Relaxed point defects in BaCdAl4O8 (P-31m)

Each is one defect in a periodic cell, named by the atoms that it adds and removes. Nearby atoms may have rearranged, and its site needn't be the most stable one. Unless it was free, the lattice is the bulk crystal's, which may come from another functional.

O in place of one Al atom (Al31Ba8Cd8O65, charge -2, atomic moments summing to 0.9 μB), loosely relaxed in r2SCAN:
112
Lattice="-5.2252 -9.0504 0 -10.4505 0 0 0 0 -14.7909" pbc="T T T"
O -10.498 -6.029 -14.787
O -10.425 -3.009 -14.762
O -7.808 -1.52 -14.777
O -2.596 -1.495 -14.774
Ba -5.209 -0.018 -14.764
Ba -5.224 -8.922 -14.651
Ba -7.778 -4.577 -14.659
Ba -13.053 -4.548 -14.665
O -4.879 -5.741 -13.921
Al -5.255 -3.045 -13.051
Al -7.837 -7.602 -13.038
Al -13.018 -7.508 -13.04
Al -10.443 -6.071 -13.027
Al -10.426 -3.013 -13.01
Al -7.802 -1.49 -13.021
Al -2.631 -1.512 -13.014
O -6.225 -7.846 -12.575
O -11.282 -7.565 -12.62
O -6.284 -4.316 -12.566
O -6.101 -1.537 -12.581
O -3.486 -0.04 -12.575
O -13.767 -9.021 -12.526
O -8.759 -6.183 -12.528
O -13.523 -5.979 -12.512
O -11.087 -4.537 -12.482
O -3.57 -2.922 -12.535
O -8.773 -2.843 -12.481
O -0.975 -1.689 -12.474
Cd -5.218 -9.028 -11.124
Cd -7.839 -4.551 -11.117
Cd -2.592 -4.491 -11.098
Cd -5.227 -0.016 -11.11
O -12.278 -9.045 -9.603
O -14.741 -7.461 -9.593
O -9.525 -7.461 -9.602
O -12.119 -6.113 -9.571
O -6.923 -6.123 -9.594
O -9.655 -4.521 -9.603
O -4.447 -4.51 -9.593
O -12.143 -2.94 -9.599
O -6.924 -2.919 -9.58
O -9.535 -1.574 -9.611
O -4.305 -1.591 -9.597
O -1.841 -0.013 -9.569
Al -5.219 -6.03 -9.169
Al -13.049 -7.532 -9.129
Al -7.832 -7.549 -9.124
Al -10.43 -6.029 -9.12
Al -10.441 -3.011 -9.144
Al -5.231 -3.012 -9.123
Al -7.842 -1.496 -9.127
Al -2.613 -1.517 -9.114
Ba -10.447 -9.044 -7.391
Ba -5.22 -9.037 -7.401
O -13.051 -7.542 -7.368
O -7.839 -7.543 -7.365
O -10.422 -6.028 -7.365
O -5.223 -6.029 -7.398
Ba -13.063 -4.531 -7.402
Ba -7.823 -4.526 -7.4
O -10.443 -3.008 -7.387
O -5.225 -3.009 -7.364
O -7.845 -1.487 -7.37
O -2.624 -1.528 -7.36
Al -5.219 -6.032 -5.653
Al -13.061 -7.535 -5.619
Al -7.827 -7.538 -5.616
Al -10.438 -6.033 -5.62
Al -10.445 -3.012 -5.641
Al -5.223 -3.019 -5.616
Al -7.834 -1.497 -5.623
Al -2.615 -1.509 -5.615
O -6.127 -7.459 -5.152
O -13.827 -9.043 -5.127
O -8.599 -9.046 -5.125
O -11.369 -7.447 -5.131
O -8.751 -6.117 -5.131
O -3.529 -6.103 -5.15
O -11.208 -4.52 -5.141
O -5.994 -4.531 -5.138
O -8.758 -2.92 -5.144
O -3.533 -2.929 -5.121
O -11.371 -1.6 -5.139
O -6.145 -1.595 -5.129
Cd -13.012 -4.501 -3.666
Cd -7.883 -4.489 -3.673
Cd -10.453 -0.045 -3.667
Cd -5.227 0.001 -3.667
O -14.715 -7.428 -2.39
O -6.945 -6.179 -2.425
O -7.073 -9.045 -2.254
O -9.55 -7.437 -2.285
O -12.138 -6.128 -2.272
O -4.465 -4.502 -2.342
O -12.111 -2.904 -2.25
O -6.899 -2.914 -2.268
O -9.505 -1.617 -2.263
O -4.271 -1.599 -2.27
O -7.075 -0.005 -2.254
O -9.702 -4.521 -2.25
Al -5.243 -6.028 -2.052
Al -13.065 -7.541 -1.768
Al -7.864 -7.544 -1.771
Al -5.211 -3.006 -1.765
Al -10.46 -6.026 -1.735
Al -10.434 -3.007 -1.705
Al -7.833 -1.513 -1.722
Al -2.59 -1.505 -1.722
O -5.563 -6.17 -0.299
O -13.152 -7.538 -0.028
O -7.947 -7.534 -0.03
O -5.185 -3.01 -0.033

O in place of one Al atom (Al31Ba8Cd8O65, charge -4, atomic moments summing to 0.9 μB), loosely relaxed in r2SCAN:
112
Lattice="-5.2252 -9.0504 0 -10.4505 0 0 0 0 -14.7909" pbc="T T T"
O -7.804 -1.586 -14.761
Ba -5.218 -0.024 -14.766
O -10.372 -3.054 -14.746
Ba -5.165 -8.731 -14.606
Ba -2.917 -4.739 -14.638
Al -7.792 -7.568 -13.062
Al -10.419 -6.018 -13.081
Al -2.63 -1.481 -13.113
Al -12.981 -7.581 -13.01
O -6.905 -3.598 -12.965
Al -10.49 -2.982 -13.003
Al -7.733 -1.731 -12.983
Al -5.25 -2.97 -12.923
O -8.671 -9.047 -12.632
O -11.257 -7.478 -12.596
O -8.723 -6.131 -12.592
O -3.474 -2.932 -12.647
O -5.994 -1.346 -12.618
O -6.196 -7.707 -12.502
O -13.708 -6.119 -12.515
O -11.157 -4.536 -12.524
O -1.004 -1.6 -12.548
O -8.46 -0.069 -12.549
O -9.019 -2.663 -12.165
Cd -2.646 -4.576 -11.164
Cd -7.843 -4.49 -11.178
O -5.438 -3.767 -11.245
Cd -10.368 -0.037 -11.203
Cd -10.409 -9.014 -11.125
O -4.312 -1.63 -9.66
O -14.738 -7.54 -9.587
O -9.503 -7.469 -9.634
O -12.109 -6.172 -9.601
O -6.894 -6.127 -9.616
O -9.672 -4.553 -9.614
O -12.144 -2.975 -9.642
O -7.053 -0.034 -9.587
O -1.852 -0.04 -9.613
O -7.066 -2.966 -9.492
O -9.597 -1.547 -9.531
O -4.268 -4.638 -9.421
Al -5.278 -3.13 -9.438
Al -7.808 -7.566 -9.166
Al -5.191 -6.102 -9.153
Al -10.452 -3.039 -9.167
Al -2.625 -1.553 -9.181
Al -13.048 -7.571 -9.129
Al -10.432 -6.059 -9.137
Al -7.895 -1.502 -9.1
O -5.264 -3.048 -7.506
Ba -5.221 -0.103 -7.461
O -13.048 -7.556 -7.37
O -7.843 -7.571 -7.402
O -10.432 -6.079 -7.383
O -5.253 -6.149 -7.389
Ba -7.807 -4.552 -7.441
Ba -13.055 -4.546 -7.417
O -10.458 -3.082 -7.396
O -2.611 -1.543 -7.416
Ba -0.022 -0.021 -7.418
O -7.898 -1.455 -7.347
Al -5.231 -3.064 -5.758
Al -7.834 -7.577 -5.653
Al -5.23 -6.085 -5.653
Al -10.449 -3.064 -5.652
Al -2.618 -1.548 -5.671
Al -13.06 -7.565 -5.626
Al -10.44 -6.083 -5.641
Al -7.84 -1.522 -5.618
O -6.143 -7.511 -5.158
O -8.754 -6.162 -5.152
O -13.988 -6.141 -5.158
O -6.007 -4.56 -5.221
O -3.547 -2.971 -5.217
O -11.383 -1.651 -5.164
O -6.136 -1.648 -5.188
O -3.385 -0.04 -5.178
O -11.366 -7.496 -5.14
O -11.199 -4.572 -5.136
O -8.763 -2.949 -5.148
O -8.592 -0.018 -5.104
Cd -13.033 -4.53 -3.676
Cd -7.843 -4.526 -3.703
Cd -10.433 -0.08 -3.661
Cd -5.222 -0.057 -3.685
O -6.907 -6.232 -2.499
O -4.492 -4.517 -2.454
O -14.679 -7.475 -2.418
O -1.858 -0.036 -2.353
O -9.525 -7.461 -2.315
O -12.125 -6.184 -2.305
O -9.7 -4.545 -2.288
O -12.107 -2.951 -2.258
O -6.884 -2.955 -2.263
O -9.501 -1.663 -2.262
O -4.265 -1.639 -2.314
O -7.065 -0.071 -2.265
Al -5.214 -6.067 -1.967
Al -13.04 -7.596 -1.776
Al -7.829 -7.586 -1.824
Al -10.454 -6.052 -1.77
Al -2.581 -1.536 -1.769
Al -10.438 -3.046 -1.676
Al -5.187 -3.046 -1.749
Al -7.836 -1.569 -1.69
O -5.26 -6.029 -0.275
O -7.842 -7.539 -0.073
Ba -7.681 -4.768 -0.118
O -2.578 -1.415 -0.059
O -13.028 -7.606 -0.028
O -10.439 -6.069 -0.041
O -5.078 -3.006 -0.009

Ba in place of one O atom (Al32Ba9Cd8O63, charge +2), loosely relaxed in r2SCAN:
112
Lattice="-5.2252 -9.0504 0 -10.4505 0 0 0 0 -14.7909" pbc="T T T"
Al -7.714 -7.493 -13.176
Al -12.832 -7.336 -13.226
Al -5.079 -5.948 -13.163
Al -10.303 -3.103 -13.162
Al -7.611 -1.707 -13.216
Al -2.489 -1.556 -13.177
Al -10.301 -6.024 -13.08
Al -5.075 -3.024 -13.08
O -6.025 -7.347 -12.795
O -11.251 -1.704 -12.798
O -11.205 -7.466 -12.566
O -13.837 -6.054 -12.631
O -8.625 -6.117 -12.589
O -11.102 -4.554 -12.569
O -5.876 -4.496 -12.572
O -8.614 -2.993 -12.624
O -3.398 -2.931 -12.589
O -5.978 -1.583 -12.568
O -3.072 0.001 -12.542
Cd -13.077 -9.039 -11.4
Cd -7.717 -4.567 -11.077
Cd -12.942 -4.483 -11.077
Cd -4.785 -0.003 -11.083
Ba -0.396 -0.001 -11.045
O -6.788 -6.227 -9.663
O -12.015 -2.828 -9.66
O -14.578 -7.435 -9.571
O -9.496 -7.413 -9.614
O -12.076 -6.096 -9.592
O -9.586 -4.519 -9.627
O -4.36 -4.536 -9.628
O -6.851 -2.959 -9.591
O -9.357 -1.619 -9.568
O -4.271 -1.641 -9.614
O -6.989 -0.002 -9.465
O -2.046 -0.003 -9.311
Al -10.392 -5.989 -9.098
Al -5.113 -6.042 -9.106
Al -5.167 -3.065 -9.099
Al -10.339 -3.013 -9.105
Al -12.95 -7.475 -8.95
Al -7.852 -7.463 -8.989
Al -7.727 -1.579 -8.955
Al -2.628 -1.591 -8.988
O -5.138 -6.054 -7.363
O -10.395 -6.014 -7.352
O -10.362 -3.002 -7.363
O -5.168 -3.043 -7.352
O -12.958 -7.542 -7.252
O -7.833 -7.398 -7.274
Ba -12.994 -4.526 -7.298
Ba -7.769 -4.527 -7.299
O -2.613 -1.656 -7.273
O -7.738 -1.511 -7.255
Ba -10.375 -0.002 -7.273
Ba -5.129 -0.001 -7.285
Al -10.382 -6.021 -5.595
Al -5.152 -6.039 -5.609
Al -10.377 -3.015 -5.609
Al -5.157 -3.033 -5.595
Al -12.979 -7.538 -5.513
Al -7.776 -7.514 -5.54
Al -7.755 -1.514 -5.516
Al -2.552 -1.54 -5.539
O -6.072 -7.456 -5.113
O -11.284 -7.439 -5.073
O -13.925 -6.121 -5.086
O -8.71 -6.108 -5.058
O -11.162 -4.513 -5.132
O -5.938 -4.541 -5.133
O -8.699 -2.931 -5.085
O -3.486 -2.945 -5.056
O -11.297 -1.598 -5.113
O -6.059 -1.614 -5.077
O -8.52 -0.001 -5.051
O -3.288 -0.001 -5.105
Cd -12.975 -4.525 -3.703
Cd -7.751 -4.526 -3.703
Cd -10.378 -0.001 -3.71
Cd -5.134 -0.002 -3.709
O -9.448 -7.464 -2.298
O -14.663 -7.449 -2.309
O -12.058 -6.115 -2.273
O -6.806 -6.13 -2.303
O -9.585 -4.563 -2.309
O -4.361 -4.489 -2.31
O -12.03 -2.919 -2.302
O -6.833 -2.936 -2.269
O -9.438 -1.602 -2.306
O -4.221 -1.588 -2.301
O -6.973 -0.002 -2.306
O -1.75 0.001 -2.308
Al -7.752 -7.54 -1.853
Al -2.526 -1.508 -1.854
Al -12.975 -7.546 -1.849
Al -10.365 -6.05 -1.797
Al -5.109 -6.008 -1.847
Al -10.333 -3.043 -1.845
Al -5.138 -3.001 -1.798
Al -7.75 -1.505 -1.844
Ba -15.595 -9.048 -0.14
O -12.995 -7.599 -0.091
O -7.796 -7.542 -0.105
O -5.059 -5.935 -0.105
Ba -7.713 -4.594 -0.123
Ba -12.94 -4.452 -0.123
O -10.282 -3.119 -0.103
O -7.772 -1.456 -0.086
O -2.569 -1.505 -0.106
Ba -5.096 -0.001 -0.109
O -10.397 -6.083 -0.033
O -5.16 -2.97 -0.035

Ba in place of one O atom (Al32Ba9Cd8O63, charge +4), loosely relaxed in r2SCAN:
112
Lattice="-5.2252 -9.0504 0 -10.4505 0 0 0 0 -14.7909" pbc="T T T"
O -13.37 -7.349 -14.765
O -10.45 -6.096 -14.788
Al -13.17 -7.491 -12.977
Al -7.758 -7.477 -13
Al -10.455 -6.087 -13.027
Al -5.219 -3.101 -13.033
Al -10.458 -3.01 -12.994
Al -7.799 -1.473 -13.028
Al -2.667 -1.481 -13.029
O -8.595 -8.977 -12.594
O -11.45 -7.463 -12.572
O -8.762 -6.1 -12.553
O -11.183 -4.542 -12.558
O -8.77 -2.876 -12.558
O -3.529 -2.945 -12.567
O -6.097 -1.629 -12.609
O -0.967 -1.614 -12.557
O -6.02 -4.577 -12.454
O -8.633 -0.001 -12.545
O -6.09 -7.356 -12.396
O -3.644 -6.09 -12.378
Al -5.267 -5.956 -11.61
Cd -10.46 -9.049 -11.092
Cd -12.941 -4.49 -11.095
Cd -7.979 -4.449 -11.094
Cd -10.469 -0.106 -11.089
O -6.792 -6.226 -9.873
O -4.65 -4.652 -9.945
O -4.296 -7.375 -9.771
O -6.972 -2.94 -9.663
O -4.335 -1.667 -9.685
O -12.31 -9.021 -9.604
O -9.492 -7.467 -9.626
O -12.142 -6.107 -9.613
O -9.697 -4.542 -9.619
O -1.713 -2.952 -9.625
O -9.545 -1.605 -9.632
O -1.841 -0.042 -9.649
Al -7.793 -7.564 -9.169
Al -5.276 -3.084 -9.226
Al -2.656 -1.526 -9.163
Al -13.082 -7.511 -9.114
Al -10.447 -6.068 -9.129
Al -5.234 -6.075 -9.065
Al -10.466 -3.027 -9.147
Al -7.846 -1.497 -9.148
O -5.218 -3.19 -7.455
O -7.663 -7.442 -7.395
O -10.458 -6.092 -7.379
O -5.189 -6.014 -7.397
Ba -12.996 -4.487 -7.396
Ba -7.927 -4.482 -7.393
O -10.471 -3.029 -7.396
O -7.838 -1.509 -7.396
O -2.669 -1.485 -7.412
Ba -10.457 -0.099 -7.399
Ba -5.245 -0.012 -7.396
O -13.209 -7.451 -7.338
Al -5.265 -6.02 -5.728
Al -5.207 -3.049 -5.679
Al -2.641 -1.488 -5.662
Al -13.146 -7.553 -5.567
Al -7.833 -7.492 -5.62
Al -10.486 -6.062 -5.628
Al -10.467 -3.026 -5.644
Al -7.831 -1.521 -5.644
O -8.598 -9.012 -5.163
O -11.251 -4.532 -5.165
O -8.774 -2.938 -5.159
O -3.522 -2.937 -5.177
O -6.129 -1.626 -5.188
O -0.944 -1.601 -5.172
O -11.448 -7.446 -5.106
O -8.794 -6.099 -5.142
O -8.644 -0.043 -5.128
O -5.922 -4.558 -5.021
O -6.173 -7.292 -4.916
O -3.74 -6.227 -4.848
Cd -7.939 -4.488 -3.701
Cd -12.971 -4.438 -3.695
Cd -10.455 -0.161 -3.697
Cd -5.228 -0.01 -3.7
Al -5.182 -6.11 -3.182
O -6.804 -6.122 -2.393
O -4.484 -4.638 -2.414
O -4.361 -7.45 -2.339
O -12.298 -8.993 -2.182
O -9.46 -7.48 -2.196
O -12.152 -6.11 -2.225
O -9.72 -4.556 -2.235
O -6.93 -2.95 -2.245
O -1.688 -2.888 -2.231
O -4.351 -1.66 -2.219
O -9.489 -1.633 -2.233
O -1.826 -0.013 -2.238
Al -13.133 -7.496 -1.758
Al -7.742 -7.506 -1.789
Al -10.454 -6.094 -1.761
Al -5.234 -3.136 -1.814
Al -10.449 -3.027 -1.796
Al -7.789 -1.494 -1.762
Al -2.662 -1.485 -1.764
O -7.528 -7.364 0.001
Ba -5.229 -6.042 0
Ba -12.812 -4.384 0.001
Ba -8.089 -4.377 0.001
O -5.211 -3.382 -0.025
O -10.457 -3.019 0
O -7.805 -1.49 0
O -2.667 -1.477 -0.002
Ba -10.445 -0.284 -0.002
Ba -5.23 -0.004 0.001

Ba in place of one O atom (Al32Ba9Cd8O63, charge -2), loosely relaxed in r2SCAN:
112
Lattice="-5.2252 -9.0504 0 -10.4505 0 0 0 0 -14.7909" pbc="T T T"
Al -7.995 -1.545 -13.667
Al -13.43 -7.586 -13.249
Al -5.29 -3.001 -13.226
Al -8.075 -7.452 -13.148
Al -10.738 -6.04 -13.091
Al -5.359 -5.93 -13.134
Al -10.525 -2.985 -13.078
Al -2.684 -1.525 -13.126
O -6.325 -1.649 -13.019
O -8.599 -9.036 -12.718
O -11.761 -7.386 -12.709
O -3.659 -5.958 -12.718
O -8.805 -2.872 -12.672
O -6.518 -7.079 -12.565
O -9.063 -6.119 -12.585
O -11.351 -4.471 -12.586
O -6.111 -4.424 -12.624
O -3.639 -2.906 -12.621
O -1.031 -1.616 -12.603
Cd -5.336 -8.633 -11.426
Cd -7.85 -4.622 -11.159
Cd -2.649 -4.526 -11.135
Ba -7.716 -0.631 -11.146
Cd -10.047 -8.959 -10.975
O -6.905 -9.039 -9.618
O -12.018 -6.159 -9.554
O -6.735 -6.08 -9.6
O -9.543 -4.532 -9.59
O -4.329 -4.511 -9.595
O -11.973 -2.98 -9.598
O -9.255 -7.311 -9.529
O -6.799 -2.857 -9.53
O -4.039 -1.705 -9.548
O -14.575 -7.408 -9.41
O -9.345 -1.682 -9.296
Al -7.607 -7.521 -9.104
Al -10.329 -6.031 -9.1
Al -5.073 -5.998 -9.052
Al -5.09 -2.997 -9.107
Al -2.384 -1.526 -9.127
Al -10.33 -3.075 -9.016
Al -12.951 -7.437 -8.787
O -7.183 -0.043 -8.7
Al -7.742 -1.687 -8.601
Ba -15.555 -9.035 -7.362
Ba -10.167 -9.039 -7.405
Ba -7.744 -4.683 -7.354
O -5.102 -2.955 -7.356
O -2.404 -1.467 -7.363
O -7.625 -7.576 -7.346
O -10.336 -6.09 -7.343
O -5.173 -5.94 -7.303
Ba -12.98 -4.444 -7.349
O -10.421 -3.17 -7.266
O -13.053 -7.135 -7.111
O -7.843 -2.053 -6.981
Al -7.734 -7.556 -5.606
Al -10.408 -6.061 -5.605
Al -5.154 -5.991 -5.558
Al -5.186 -2.983 -5.617
Al -2.52 -1.507 -5.624
Al -10.391 -3.055 -5.526
Al -13.009 -7.485 -5.435
Al -7.782 -1.581 -5.346
O -6.074 -7.417 -5.091
O -8.704 -6.165 -5.142
O -11.172 -4.571 -5.073
O -5.964 -4.486 -5.139
O -3.481 -2.899 -5.145
O -11.313 -1.618 -5.096
O -6.044 -1.541 -5.088
O -8.523 -0.002 -5.1
O -3.28 -0.003 -5.128
O -11.299 -7.462 -5.048
O -3.54 -6.122 -4.906
O -8.818 -2.89 -4.779
Cd -10.406 -9.047 -3.693
Cd -7.857 -4.604 -3.704
Cd -2.609 -4.475 -3.689
Cd -0.055 -0.005 -3.714
O -6.835 -2.881 -2.679
O -12.402 -9.047 -2.364
O -4.429 -7.462 -2.367
O -12.214 -6.144 -2.365
O -4.512 -4.564 -2.361
O -7.182 -9.034 -2.325
O -9.62 -7.411 -2.329
O -6.996 -6.143 -2.324
O -9.748 -4.522 -2.251
O -1.724 -2.9 -2.306
O -9.62 -1.571 -2.344
O -4.34 -1.602 -2.326
Al -7.878 -1.589 -2.095
Al -13.189 -7.538 -1.903
Al -5.269 -3.038 -1.902
Al -7.947 -7.536 -1.834
Al -10.56 -6.019 -1.807
Al -5.305 -6.038 -1.834
Al -10.492 -2.994 -1.781
Al -2.675 -1.504 -1.811
O -7.772 -2.06 -0.466
O -13.298 -7.42 -0.195
O -5.169 -3.155 -0.173
Ba -5.435 -9.004 -0.052
O -8.034 -7.492 -0.103
O -5.403 -6.051 -0.095
O -10.623 -6.033 -0.063
Ba -2.704 -4.524 -0.064
O -2.671 -1.511 -0.083
Ba -10.609 -8.986 -0.003
Ba -7.957 -4.635 -0.023
O -10.532 -2.998 -0.044

Ba in place of one O atom (Al32Ba9Cd8O63, charge +3, atomic moments summing to 0.5 μB), loosely relaxed in r2SCAN:
112
Lattice="-5.2252 -9.0504 0 -10.4505 0 0 0 0 -14.7909" pbc="T T T"
O -10.586 -6.148 -14.768
Al -12.76 -7.111 -13.379
Al -7.633 -1.854 -13.274
Al -7.715 -7.475 -13.216
Al -5.116 -5.943 -13.178
Al -10.368 -3.111 -13.155
Al -2.495 -1.549 -13.217
Al -5.092 -3.026 -13.073
Al -10.31 -6.009 -13.038
O -6.039 -7.357 -12.8
O -11.275 -1.683 -12.795
O -8.357 -9.036 -12.686
O -8.639 -6.122 -12.591
O -13.871 -6.048 -12.638
O -5.91 -4.488 -12.58
O -8.69 -2.999 -12.579
O -3.425 -2.894 -12.587
O -6.053 -1.596 -12.569
O -11.262 -7.454 -12.545
O -11.152 -4.563 -12.544
Cd -12.45 -9.006 -11.473
Ba -0.082 0.001 -11.083
Cd -7.72 -4.57 -11.036
Cd -12.96 -4.475 -11.039
Cd -4.361 -0.014 -10.953
O -9.45 -7.4 -9.585
O -6.778 -6.183 -9.64
O -12.053 -6.125 -9.605
O -9.573 -4.538 -9.612
O -4.351 -4.52 -9.62
O -12.005 -2.879 -9.632
O -6.829 -2.933 -9.602
O -4.222 -1.659 -9.578
O -2.037 -0.004 -9.559
O -14.59 -7.393 -9.511
O -9.372 -1.659 -9.505
O -7.012 -0.002 -9.412
Al -10.381 -6.001 -9.076
Al -5.112 -6.008 -9.067
Al -5.156 -3.058 -9.077
Al -10.336 -3.05 -9.063
Al -7.782 -7.48 -9.01
Al -2.554 -1.578 -9.007
Al -12.96 -7.467 -8.934
Al -7.738 -1.586 -8.94
O -7.751 -7.504 -7.3
O -10.375 -6.047 -7.336
O -5.146 -6.001 -7.331
Ba -12.983 -4.52 -7.282
Ba -7.759 -4.536 -7.282
O -10.369 -3.057 -7.326
O -5.144 -3.016 -7.339
O -2.525 -1.55 -7.297
Ba -10.344 -0.004 -7.257
Ba -5.127 -0.004 -7.258
O -12.951 -7.525 -7.236
O -7.73 -1.534 -7.239
Al -7.752 -7.536 -5.557
Al -10.373 -6.035 -5.579
Al -5.148 -6.025 -5.581
Al -10.372 -3.029 -5.577
Al -5.147 -3.024 -5.582
Al -2.53 -1.52 -5.555
Al -12.978 -7.537 -5.5
Al -7.75 -1.52 -5.501
O -6.059 -7.452 -5.103
O -13.921 -6.121 -5.064
O -8.687 -6.128 -5.088
O -11.145 -4.532 -5.095
O -5.926 -4.525 -5.101
O -8.695 -2.932 -5.057
O -3.461 -2.932 -5.091
O -11.287 -1.604 -5.1
O -6.055 -1.613 -5.057
O -3.285 -0.002 -5.089
O -11.285 -7.442 -5.05
O -8.516 -0.004 -5.046
Cd -10.372 -9.049 -3.712
Cd -12.99 -4.523 -3.72
Cd -7.779 -4.535 -3.715
Cd -10.39 -0.007 -3.724
O -7.01 -9.035 -2.329
O -14.711 -7.45 -2.323
O -9.502 -7.462 -2.271
O -6.835 -6.115 -2.325
O -9.618 -4.597 -2.259
O -4.386 -4.472 -2.306
O -12.053 -2.921 -2.323
O -6.877 -2.945 -2.258
O -9.481 -1.615 -2.301
O -4.253 -1.588 -2.302
O -7.007 -0.013 -2.308
O -12.126 -6.115 -2.245
Al -13.027 -7.565 -1.872
Al -7.788 -7.524 -1.893
Al -5.138 -5.998 -1.868
Al -7.793 -1.511 -1.858
Al -2.548 -1.501 -1.902
Al -10.439 -6.066 -1.764
Al -10.364 -3.061 -1.841
Al -5.182 -2.992 -1.807
Ba -15.645 -9.042 -0.186
Ba -7.733 -4.623 -0.165
Ba -2.556 -4.361 -0.184
O -13.103 -7.693 -0.106
O -7.818 -7.48 -0.141
O -5.092 -5.913 -0.117
O -10.336 -3.16 -0.092
O -7.852 -1.473 -0.09
O -2.572 -1.525 -0.147
Ba -5.1 -0.022 -0.129
O -5.217 -2.936 -0.026

Ba in place of one O atom (Al32Ba9Cd8O63, charge +1, atomic moments summing to 0.5 μB), loosely relaxed in r2SCAN:
112
Lattice="-5.2252 -9.0504 0 -10.4505 0 0 0 0 -14.7909" pbc="T T T"
Al -7.686 -7.5 -13.172
Al -5.067 -5.914 -13.185
Al -10.29 -3.136 -13.184
Al -2.457 -1.551 -13.172
Al -12.853 -7.268 -13.12
Al -10.263 -6.024 -13.102
Al -5.028 -3.03 -13.104
Al -7.616 -1.788 -13.118
O -5.999 -7.319 -12.785
O -11.217 -1.726 -12.789
O -13.815 -5.857 -12.719
O -8.587 -3.194 -12.718
O -11.146 -7.462 -12.619
O -8.599 -6.139 -12.581
O -11.101 -4.574 -12.59
O -5.875 -4.473 -12.591
O -3.365 -2.915 -12.581
O -5.907 -1.587 -12.628
O -3.026 -0.001 -12.516
Cd -7.925 -0.006 -11.471
Cd -7.721 -4.579 -11.086
Cd -12.945 -4.474 -11.085
Cd -4.85 -0.002 -11.126
Ba -5.601 -9.048 -11.045
O -9.518 -7.426 -9.609
O -6.824 -6.21 -9.643
O -12.1 -6.076 -9.58
O -9.61 -4.522 -9.617
O -4.385 -4.53 -9.615
O -6.875 -2.976 -9.576
O -12.049 -2.842 -9.641
O -4.293 -1.627 -9.609
O -12.241 -9.049 -9.487
O -14.647 -7.433 -9.499
O -9.423 -1.617 -9.5
O -2.045 -0.001 -9.311
Al -10.412 -5.997 -9.099
Al -5.151 -6.024 -9.083
Al -5.187 -3.055 -9.098
Al -10.375 -3.027 -9.084
Al -12.98 -7.482 -8.998
Al -7.872 -7.47 -8.989
Al -7.756 -1.568 -9
Al -2.647 -1.582 -8.989
O -10.4 -6.021 -7.35
O -12.962 -7.532 -7.282
O -7.845 -7.408 -7.272
O -5.18 -6.019 -7.342
Ba -13.012 -4.53 -7.309
Ba -7.786 -4.521 -7.309
O -10.401 -3.033 -7.343
O -5.173 -3.031 -7.349
O -2.622 -1.644 -7.271
O -7.74 -1.516 -7.282
Ba -10.383 0 -7.284
Ba -5.158 0 -7.304
Al -10.388 -6.026 -5.596
Al -5.168 -6.032 -5.595
Al -10.393 -3.019 -5.595
Al -5.162 -3.025 -5.595
Al -12.988 -7.536 -5.543
Al -7.786 -7.516 -5.537
Al -7.763 -1.513 -5.543
Al -2.562 -1.534 -5.537
O -6.081 -7.455 -5.103
O -11.296 -7.444 -5.08
O -13.934 -6.125 -5.094
O -8.717 -6.106 -5.059
O -11.168 -4.523 -5.12
O -5.944 -4.528 -5.119
O -8.709 -2.924 -5.093
O -3.491 -2.944 -5.057
O -11.307 -1.596 -5.105
O -6.071 -1.606 -5.081
O -8.523 0.001 -5.072
O -3.302 0 -5.099
Cd -12.972 -4.534 -3.702
Cd -7.747 -4.517 -3.701
Cd -10.358 -0.001 -3.698
Cd -5.15 -0.001 -3.692
O -14.636 -7.457 -2.291
O -9.429 -7.464 -2.31
O -12.038 -6.123 -2.268
O -6.8 -6.147 -2.334
O -9.584 -4.547 -2.341
O -4.359 -4.508 -2.343
O -12.024 -2.906 -2.332
O -6.812 -2.931 -2.265
O -9.41 -1.596 -2.29
O -4.203 -1.589 -2.311
O -1.726 -0.001 -2.31
O -6.963 -0.002 -2.241
Al -5.108 -6.021 -1.861
Al -10.332 -3.032 -1.859
Al -7.737 -7.552 -1.847
Al -12.956 -7.537 -1.785
Al -10.339 -6.043 -1.813
Al -5.111 -3.011 -1.813
Al -7.731 -1.517 -1.782
Al -2.511 -1.501 -1.847
Ba -15.534 -9.049 -0.092
O -7.769 -7.558 -0.102
O -10.313 -6.049 -0.059
O -5.097 -5.946 -0.127
Ba -7.693 -4.603 -0.125
Ba -12.916 -4.452 -0.125
O -10.318 -3.113 -0.126
O -5.078 -3.01 -0.06
O -2.545 -1.492 -0.102
Ba -5.121 0 -0.064
O -12.971 -7.538 -0.028
O -7.747 -1.514 -0.025
